Relaxed structures: Cmcm TiSi2(001) on I41/amd ThCl4(101)

2 cells of TiSi2(001) on 1 of ThCl4(101), with [100] along [1-1-1]; the film is strained by +2.2% and −0.9% in the plane and −0.2% along its normal. The learned potential PET-MAD placed the film on the substrate, for up to three pairs of terminations. DFT then relaxed up to 6 Å on each side of the interface, with the rest of the substrate held and the rest of the film rigid, and the same atoms of each slab alone.

The interface (32 Cl, 28 Si, 8 Th and 14 Ti atoms), relaxed in r2SCAN+rVV10:
82
Lattice="7.0828 0 0 1.9781 6.8009 0 0 0 48" pbc="T T F"
Cl 1.329 1.014 6.94
Cl 4.927 3.7 7.749
Cl 4.715 0.202 8.188
Cl 1.523 4.472 8.193
Th 2.759 2.068 8.779
Th 6.336 4.753 9.946
Cl 7.585 2.384 10.473
Cl 4.401 6.602 10.463
Cl 4.152 3.109 10.866
Cl 8.216 6.18 11.318
Cl 6.011 4.511 12.885
Cl 1.096 0.822 13.431
Cl 4.637 1.496 13.787
Cl 2.731 4.035 13.787
Th 7.912 5.939 14.216
Th 2.393 1.796 15.621
Cl 7.574 3.7 16.05
Cl 5.668 6.239 16.05
Cl 0.149 0.112 16.406
Cl 4.295 3.223 16.952
Cl 2.054 1.542 18.504
Cl 6.2 4.654 19.05
Cl 5.858 1.065 19.406
Cl 2.659 5.327 19.406
Th 3.956 2.969 19.835
Th 7.498 5.628 21.24
Cl 3.618 0.731 21.669
Cl 1.712 3.27 21.669
Cl 5.253 3.943 22.025
Cl 0.338 0.254 22.571
Cl 7.146 5.373 24.143
Cl 2.265 1.617 24.724
Cl 5.747 2.268 25.001
Cl 3.602 4.651 25.049
Th 0.076 0 25.387
Th 3.632 2.371 27.056
Cl 5.188 0.112 27.37
Cl 1.568 0.481 27.629
Cl 1.716 4.107 27.811
Cl 5.442 4.117 27.907
Si 3.543 1.817 30.233
Si 7.093 1.874 30.31
Ti 1.788 3.92 30.385
Ti 5.389 3.909 30.391
Si 3.629 5.915 30.463
Si 7.17 5.927 30.464
Ti 1.728 1.132 32.145
Ti 5.281 1.137 32.149
Si 3.573 3.295 32.096
Si 1.871 5.898 32.125
Si 5.414 5.889 32.127
Si 7.117 3.304 32.163
Si 3.519 1.733 33.919
Si 7.058 1.721 33.938
Si 3.64 5.908 33.936
Si 7.184 5.907 33.939
Ti 1.823 3.901 33.951
Ti 5.355 3.902 33.952
Ti 1.724 1.099 35.721
Ti 5.266 1.099 35.721
Si 3.58 3.305 35.72
Si 7.122 3.305 35.72
Si 1.879 5.895 35.721
Si 5.421 5.895 35.721
Ti 1.823 3.92 37.446
Ti 5.365 3.92 37.446
Si 3.51 1.686 37.476
Si 7.052 1.686 37.476
Si 3.643 5.918 37.472
Si 7.185 5.918 37.472
Si 3.582 3.299 39.221
Si 7.124 3.299 39.221
Ti 1.733 1.119 39.262
Ti 5.274 1.119 39.262
Si 1.875 5.902 39.288
Si 5.417 5.902 39.288
Ti 1.827 3.89 40.931
Ti 5.368 3.89 40.931
Si 3.63 5.896 40.982
Si 7.171 5.896 40.982
Si 3.563 1.927 41.14
Si 7.105 1.927 41.14

The strained slab of Cmcm TiSi2(001) alone (28 Si and 14 Ti atoms), relaxed in r2SCAN+rVV10:
42
Lattice="7.0828 0 0 1.9781 6.8009 0 0 0 24" pbc="T T F"
Si 3.548 1.874 6.561
Si 7.089 1.874 6.561
Si 3.617 5.864 6.674
Si 7.158 5.864 6.674
Ti 1.814 3.854 6.764
Ti 5.355 3.854 6.764
Ti 1.726 1.107 8.423
Ti 5.268 1.107 8.423
Si 1.864 5.884 8.369
Si 5.406 5.884 8.369
Si 3.569 3.259 8.457
Si 7.11 3.259 8.457
Si 3.51 1.681 10.22
Si 7.051 1.681 10.22
Ti 1.811 3.879 10.233
Ti 5.353 3.879 10.233
Si 3.634 5.891 10.201
Si 7.175 5.891 10.202
Ti 1.718 1.072 12.002
Ti 5.259 1.072 12.002
Si 3.573 3.278 12.002
Si 7.114 3.278 12.002
Si 1.872 5.868 12.003
Si 5.414 5.868 12.003
Ti 1.816 3.893 13.728
Ti 5.358 3.893 13.728
Si 3.503 1.659 13.758
Si 7.045 1.659 13.758
Si 3.636 5.891 13.754
Si 7.178 5.891 13.754
Ti 1.726 1.092 15.543
Ti 5.267 1.092 15.543
Si 3.575 3.272 15.503
Si 7.117 3.272 15.503
Si 1.868 5.875 15.569
Si 5.41 5.875 15.569
Ti 1.82 3.864 17.213
Ti 5.361 3.864 17.213
Si 3.623 5.869 17.264
Si 7.164 5.869 17.264
Si 3.556 1.901 17.422
Si 7.098 1.901 17.422
